Relaxed structures from a DFT study of the reaction Pb (adatom) + Ge (top layer) → Pb (top layer) + Ge (adatom) (incorporation of an adatom) on clean Si(001)-2×1, with its top layer of Ge

They can include metastable forms, forms that only their symmetry keeps from distorting, and reference structures, such as a clean host or a free molecule. Many lattices were held, and may come from another functional. Learned potentials proposed many of the starting structures, and made any amorphous part.

A slab (16 Ge, 32 H, 1 Pb and 96 Si atoms), relaxed in r2SCAN+rVV10 with the first 64 atoms held:
145
Lattice="15.3748 0 0 0 15.3748 0 0 0 25" pbc="T T F"
H 1.922 0.789 6
H 5.766 0.789 6
H 9.609 0.789 6
H 13.453 0.789 6
H 1.922 3.055 6
H 5.766 3.055 6
H 9.609 3.055 6
H 13.453 3.055 6
H 1.922 4.633 6
H 5.766 4.633 6
H 9.609 4.633 6
H 13.453 4.633 6
H 1.922 6.899 6
H 5.766 6.899 6
H 9.609 6.899 6
H 13.453 6.899 6
H 1.922 8.476 6
H 5.766 8.476 6
H 9.609 8.476 6
H 13.453 8.476 6
H 1.922 10.742 6
H 5.766 10.742 6
H 9.609 10.742 6
H 13.453 10.742 6
H 1.922 12.32 6
H 5.766 12.32 6
H 9.609 12.32 6
H 13.453 12.32 6
H 1.922 14.586 6
H 5.766 14.586 6
H 9.609 14.586 6
H 13.453 14.586 6
Si 1.922 1.922 6.968
Si 5.766 1.922 6.968
Si 9.609 1.922 6.968
Si 13.453 1.922 6.968
Si 1.922 5.766 6.968
Si 5.766 5.766 6.968
Si 9.609 5.766 6.968
Si 13.453 5.766 6.968
Si 1.922 9.609 6.968
Si 5.766 9.609 6.968
Si 9.609 9.609 6.968
Si 13.453 9.609 6.968
Si 1.922 13.453 6.968
Si 5.766 13.453 6.968
Si 9.609 13.453 6.968
Si 13.453 13.453 6.968
Si 0 1.922 8.327
Si 3.844 1.922 8.327
Si 7.687 1.922 8.327
Si 11.531 1.922 8.327
Si 0 5.766 8.327
Si 3.844 5.766 8.327
Si 7.687 5.766 8.327
Si 11.531 5.766 8.327
Si 0 9.609 8.327
Si 3.844 9.609 8.327
Si 7.687 9.609 8.327
Si 11.531 9.609 8.327
Si 0 13.453 8.327
Si 3.844 13.453 8.327
Si 7.687 13.453 8.327
Si 11.531 13.453 8.327
Si 3.859 0.001 9.675
Si 11.543 0.003 9.679
Si 15.333 0.005 9.671
Si 3.885 3.843 9.671
Si 7.683 3.845 9.692
Si 11.566 3.844 9.695
Si 15.352 3.84 9.683
Si 3.872 7.691 9.688
Si 7.641 7.688 9.684
Si 11.548 7.687 9.675
Si 15.331 7.687 9.677
Si 3.896 11.531 9.679
Si 7.675 11.529 9.685
Si 11.563 11.528 9.692
Si 15.364 11.53 9.679
Si 7.645 15.373 9.685
Si 1.903 0.001 10.953
Si 1.939 3.844 10.953
Si 9.63 3.852 11.011
Si 1.906 7.689 10.954
Si 9.597 7.691 10.955
Si 1.948 11.532 10.956
Si 9.618 11.513 10.994
Si 9.595 15.361 10.971
Si 5.739 0.005 11.103
Si 13.44 0.02 11.089
Si 5.776 3.845 11.091
Si 13.466 3.833 11.119
Si 5.757 7.701 11.133
Si 13.434 7.681 11.102
Si 5.788 11.537 11.111
Si 13.475 11.532 11.1
Si 1.912 1.922 12.287
Si 9.593 1.898 12.327
Si 1.918 5.767 12.284
Si 9.596 5.804 12.331
Si 1.93 9.61 12.29
Si 9.57 9.583 12.324
Si 9.587 13.441 12.313
Si 1.933 13.455 12.287
Si 5.747 1.932 12.485
Si 13.435 1.911 12.524
Si 5.756 5.752 12.488
Si 13.455 5.761 12.497
Si 5.795 9.633 12.532
Si 13.475 9.607 12.488
Si 5.771 13.465 12.494
Si 13.499 13.474 12.456
Si 11.465 9.592 13.74
Si 11.517 13.384 13.711
Si 0.066 1.789 13.781
Si 7.71 1.763 13.787
Si 11.438 1.984 13.825
Si 3.762 2.055 13.771
Si 3.768 5.637 13.77
Si 11.475 5.63 13.788
Si 7.724 5.832 13.787
Si 0.072 5.892 13.774
Si 0.082 9.479 13.78
Si 7.783 9.54 13.846
Si 3.782 9.747 13.781
Si 3.782 13.331 13.775
Si 0.086 13.587 13.774
Si 7.755 13.569 13.775
Ge 2.911 0.003 14.587
Ge 0.932 3.84 14.586
Ge 8.606 3.794 14.554
Ge 2.918 7.692 14.583
Ge 0.937 11.533 14.588
Ge 10.538 15.318 14.682
Ge 10.664 7.621 14.757
Ge 8.246 11.581 15.012
Ge 11.097 11.516 15.108
Ge 0.527 -0.001 15.394
Ge 3.315 3.846 15.385
Ge 10.978 3.823 15.373
Ge 0.531 7.683 15.387
Ge 3.321 11.54 15.39
Ge 8.113 15.352 15.412
Pb 8.044 7.661 15.825
Ge 9.615 12.695 16.658

A slab (16 Ge, 32 H, 1 Pb and 96 Si atoms), relaxed in r2SCAN+rVV10 with the first 64 atoms held:
145
Lattice="15.3748 0 0 0 15.3748 0 0 0 25" pbc="T T F"
H 1.922 0.789 6
H 5.766 0.789 6
H 9.609 0.789 6
H 13.453 0.789 6
H 1.922 3.055 6
H 5.766 3.055 6
H 9.609 3.055 6
H 13.453 3.055 6
H 1.922 4.633 6
H 5.766 4.633 6
H 9.609 4.633 6
H 13.453 4.633 6
H 1.922 6.899 6
H 5.766 6.899 6
H 9.609 6.899 6
H 13.453 6.899 6
H 1.922 8.476 6
H 5.766 8.476 6
H 9.609 8.476 6
H 13.453 8.476 6
H 1.922 10.742 6
H 5.766 10.742 6
H 9.609 10.742 6
H 13.453 10.742 6
H 1.922 12.32 6
H 5.766 12.32 6
H 9.609 12.32 6
H 13.453 12.32 6
H 1.922 14.586 6
H 5.766 14.586 6
H 9.609 14.586 6
H 13.453 14.586 6
Si 1.922 1.922 6.968
Si 5.766 1.922 6.968
Si 9.609 1.922 6.968
Si 13.453 1.922 6.968
Si 1.922 5.766 6.968
Si 5.766 5.766 6.968
Si 9.609 5.766 6.968
Si 13.453 5.766 6.968
Si 1.922 9.609 6.968
Si 5.766 9.609 6.968
Si 9.609 9.609 6.968
Si 13.453 9.609 6.968
Si 1.922 13.453 6.968
Si 5.766 13.453 6.968
Si 9.609 13.453 6.968
Si 13.453 13.453 6.968
Si 0 1.922 8.327
Si 3.844 1.922 8.327
Si 7.687 1.922 8.327
Si 11.531 1.922 8.327
Si 0 5.766 8.327
Si 3.844 5.766 8.327
Si 7.687 5.766 8.327
Si 11.531 5.766 8.327
Si 0 9.609 8.327
Si 3.844 9.609 8.327
Si 7.687 9.609 8.327
Si 11.531 9.609 8.327
Si 0 13.453 8.327
Si 3.844 13.453 8.327
Si 7.687 13.453 8.327
Si 11.531 13.453 8.327
Si 7.631 0.001 9.677
Si 11.546 0.004 9.674
Si 15.324 0 9.681
Si 3.885 3.837 9.671
Si 7.682 3.846 9.691
Si 11.569 3.845 9.693
Si 15.355 3.842 9.681
Si 3.867 7.686 9.678
Si 7.653 7.69 9.69
Si 11.545 7.689 9.681
Si 15.337 7.684 9.671
Si 3.897 11.533 9.681
Si 7.676 11.528 9.686
Si 11.563 11.529 9.693
Si 15.363 11.535 9.68
Si 3.859 15.372 9.683
Si 9.587 0.013 10.938
Si 1.94 3.84 10.954
Si 9.631 3.875 11.003
Si 1.908 7.686 10.952
Si 9.604 7.72 10.983
Si 1.948 11.533 10.957
Si 9.619 11.518 10.995
Si 1.898 15.372 10.957
Si 13.426 0.002 11.112
Si 5.777 3.822 11.093
Si 13.47 3.837 11.116
Si 5.749 7.68 11.11
Si 13.444 7.671 11.088
Si 5.79 11.528 11.115
Si 13.473 11.537 11.105
Si 5.742 15.361 11.12
Si 1.914 1.92 12.289
Si 9.587 1.921 12.305
Si 1.918 5.764 12.284
Si 9.603 5.823 12.34
Si 1.935 9.607 12.285
Si 1.922 13.452 12.295
Si 9.57 13.472 12.271
Si 9.586 9.611 12.367
Si 5.758 1.911 12.505
Si 13.444 1.916 12.515
Si 5.745 5.733 12.47
Si 13.456 5.762 12.5
Si 5.775 9.601 12.5
Si 13.504 9.596 12.458
Si 5.788 13.445 12.527
Si 13.456 13.455 12.509
Si 11.541 9.655 13.742
Si 11.42 13.444 13.739
Si 7.732 1.744 13.808
Si 0.068 1.789 13.785
Si 3.763 2.044 13.778
Si 11.443 2.051 13.792
Si 3.769 5.626 13.768
Si 11.479 5.678 13.802
Si 7.71 5.805 13.757
Si 0.074 5.892 13.774
Si 0.091 9.474 13.772
Si 7.735 9.534 13.819
Si 3.783 9.734 13.772
Si 3.778 13.321 13.783
Si 0.073 13.579 13.79
Si 7.804 13.579 13.799
Ge 8.612 3.789 14.55
Ge 0.934 3.841 14.588
Ge 2.921 7.682 14.581
Ge 0.939 11.526 14.592
Ge 2.907 15.368 14.593
Ge 10.513 0.053 14.657
Ge 10.688 7.696 14.744
Ge 8.206 11.56 14.992
Ge 11.065 11.532 15.126
Ge 0.524 -0.001 15.4
Ge 3.317 3.84 15.387
Ge 10.982 3.857 15.372
Ge 0.534 7.682 15.387
Ge 3.326 11.524 15.39
Ge 8.129 15.351 15.446
Pb 8.066 7.635 15.804
Ge 9.518 10.528 16.726
